Relaxed surfaces of Co3P (I-4)

Miller indices refer to the conventional cell with roughly a = 8.9 Å, c = 4.4 Å. A slab's termination, or an adsorbate's site, needn't be the most stable one. Unless it was free, the lattice is the bulk crystal's, which may come from another functional.

A (101) slab (36 Co and 12 P atoms, net moment 42.1 μB), relaxed in RPBE with the first 18 atoms held:
48
Lattice="6.6958 0 0 0.7299 6.6559 0 0 0 25.8177" pbc="T T F"
Co 4.867 3.084 10.882
Co 6.482 5.412 10.973
P 4.781 0.781 11.511
Co 4.011 5.599 11.508
P 1.864 5.175 11.888
Co 0.693 3.23 11.953
Co 0.298 0.665 12.061
Co 2.805 1.532 12.283
P 5.398 4.269 12.72
Co 3.1 3.76 13.127
Co 5.278 2.122 13.277
Co 5.272 6.373 13.595
Co 2.68 6.4 13.749
Co 0.61 4.901 13.858
Co 1.16 2.318 14.196
P 6.584 0.47 14.369
Co 3.407 1.775 14.845
Co 5.022 4.103 14.936
Co 0.458 0.12 7.41
P 6.221 2.113 7.486
Co 4.641 0.443 7.685
P 3.297 6.506 7.758
Co 2.209 4.456 8.056
Co 1.814 2.054 8.222
Co 4.251 2.831 8.426
P 6.68 5.554 8.668
Co 4.475 5.121 9.136
Co 6.729 3.461 9.245
Co 6.023 1.053 9.669
Co 3.395 1.031 9.81
Co 2.106 6.152 9.851
Co 2.608 3.623 10.243
P 1.341 1.767 10.422
Co 2.55 4.261 15.5
P 4.089 6.146 15.464
P 7.111 3.81 15.821
Co 5.837 1.915 15.877
Co 6.311 5.99 16.053
Co 1.35 0.226 16.175
P 3.922 2.99 16.869
Co 3.875 0.834 17.235
Co 1.641 2.461 17.201
Co 3.871 5.13 17.446
Co 5.972 3.631 17.686
Co 1.327 5.106 17.693
Co 6.435 0.903 17.966
P 5.825 5.8 18.396
Co 1.914 0.324 18.53

A (101) slab (36 Co and 12 P atoms, net moment 42.2 μB), relaxed in RPBE with the first 24 atoms held:
48
Lattice="6.6958 0 0 0.7299 6.6559 0 0 0 25.8177" pbc="T T F"
Co 0.458 0.12 6.16
P 6.221 2.113 6.236
Co 4.641 0.443 6.435
P 3.297 6.506 6.508
Co 2.209 4.456 6.806
Co 1.814 2.054 6.972
Co 4.251 2.831 7.176
P 6.68 5.554 7.418
Co 4.475 5.121 7.886
Co 6.729 3.461 7.995
Co 6.023 1.053 8.419
Co 3.395 1.031 8.56
Co 2.106 6.152 8.601
Co 2.608 3.623 8.993
P 1.341 1.767 9.172
Co 4.867 3.084 9.632
Co 6.482 5.412 9.723
P 4.781 0.781 10.261
Co 4.011 5.599 10.258
P 1.864 5.175 10.638
Co 0.693 3.23 10.703
Co 0.298 0.665 10.811
Co 2.805 1.532 11.033
P 5.398 4.269 11.47
Co 3.095 3.765 11.9
Co 5.268 2.131 12.035
Co 5.287 6.369 12.343
Co 2.699 6.374 12.484
Co 0.62 4.873 12.618
Co 1.155 2.307 12.943
P 6.592 0.451 13.09
Co 3.423 1.863 13.662
Co 4.957 4.079 13.692
P 4.103 6.192 14.216
Co 2.531 4.297 14.265
Co 5.846 1.907 14.616
P 7.094 3.794 14.571
Co 6.313 5.976 14.791
Co 1.352 0.245 14.909
P 3.91 3.005 15.664
Co 3.898 0.845 16.003
Co 1.64 2.474 15.958
Co 3.877 5.149 16.189
Co 5.967 3.633 16.435
Co 1.333 5.116 16.439
Co 6.445 0.906 16.71
P 5.838 5.802 17.141
Co 1.919 0.333 17.274

A (101) slab (36 Co and 12 P atoms, net moment 42.3 μB), relaxed in RPBE with the first 24 atoms held:
48
Lattice="6.6958 0 0 0.7299 6.6559 0 0 0 25.8177" pbc="T T F"
Co 1.914 0.324 6.037
P 5.825 5.8 6.171
Co 6.435 0.903 6.602
Co 5.972 3.631 6.882
Co 1.327 5.106 6.875
Co 3.871 5.13 7.122
Co 3.875 0.834 7.333
Co 1.641 2.461 7.367
P 3.922 2.99 7.699
Co 1.35 0.226 8.393
Co 6.311 5.99 8.515
Co 5.837 1.915 8.691
P 7.111 3.81 8.746
Co 2.55 4.261 9.068
P 4.089 6.146 9.104
Co 5.022 4.103 9.632
Co 3.407 1.775 9.723
P 6.584 0.47 10.199
Co 1.16 2.318 10.372
Co 0.61 4.901 10.709
Co 2.68 6.4 10.819
Co 5.272 6.373 10.973
Co 5.278 2.122 11.291
Co 3.1 3.76 11.441
P 5.396 4.276 11.855
Co 2.808 1.523 12.272
Co 0.283 0.614 12.504
Co 0.66 3.215 12.627
P 1.842 5.154 12.695
P 4.794 0.759 13.042
Co 4.003 5.609 13.066
Co 4.878 3.086 13.699
Co 6.466 5.369 13.69
P 1.338 1.739 14.134
Co 2.597 3.604 14.323
Co 3.403 1.015 14.743
Co 2.106 6.139 14.732
Co 6.014 1.034 14.909
Co 6.734 3.429 15.348
Co 4.459 5.106 15.445
P 6.661 5.518 15.959
Co 4.247 2.809 16.14
Co 1.823 2.013 16.336
Co 2.192 4.428 16.52
P 3.281 6.468 16.832
Co 4.616 0.431 16.891
P 6.21 2.087 17.093
Co 0.448 0.106 17.173

A (101) slab with O added as an adsorbate (36 Co, 1 O and 12 P atoms, net moment 40.9 μB), relaxed in RPBE with the first 24 atoms held:
49
Lattice="6.6958 0 0 0.7299 6.6559 0 0 0 25.8177" pbc="T T F"
Co 0.458 0.12 6.16
P 6.221 2.113 6.236
Co 4.641 0.443 6.435
P 3.297 6.506 6.508
Co 2.209 4.456 6.806
Co 1.814 2.054 6.972
Co 4.251 2.831 7.176
P 6.68 5.554 7.418
Co 4.475 5.121 7.886
Co 6.729 3.461 7.995
Co 6.023 1.053 8.419
Co 3.395 1.031 8.56
Co 2.106 6.152 8.601
Co 2.608 3.623 8.993
P 1.341 1.767 9.172
Co 4.867 3.084 9.632
Co 6.482 5.412 9.723
P 4.781 0.781 10.261
Co 4.011 5.599 10.258
P 1.864 5.175 10.638
Co 0.693 3.23 10.703
Co 0.298 0.665 10.811
Co 2.805 1.532 11.033
P 5.398 4.269 11.47
Co 3.093 3.769 11.906
Co 5.268 2.133 12.033
Co 5.301 6.364 12.344
Co 2.696 6.372 12.489
Co 0.625 4.855 12.627
Co 1.154 2.298 12.921
P 6.599 0.437 13.103
Co 3.43 1.862 13.638
Co 4.971 4.086 13.699
P 4.097 6.185 14.206
Co 2.52 4.261 14.282
Co 5.845 1.886 14.618
P 0.42 3.742 14.575
Co 6.329 5.961 14.807
Co 1.37 0.294 14.923
P 3.939 2.997 15.648
Co 3.885 0.845 15.973
Co 1.674 2.611 16.145
Co 3.853 5.149 16.176
Co 5.949 3.727 16.384
Co 1.366 5.192 16.451
Co 6.399 0.916 16.786
P 5.776 5.837 17.126
Co 1.983 0.347 17.313
O 1.007 1.865 17.762
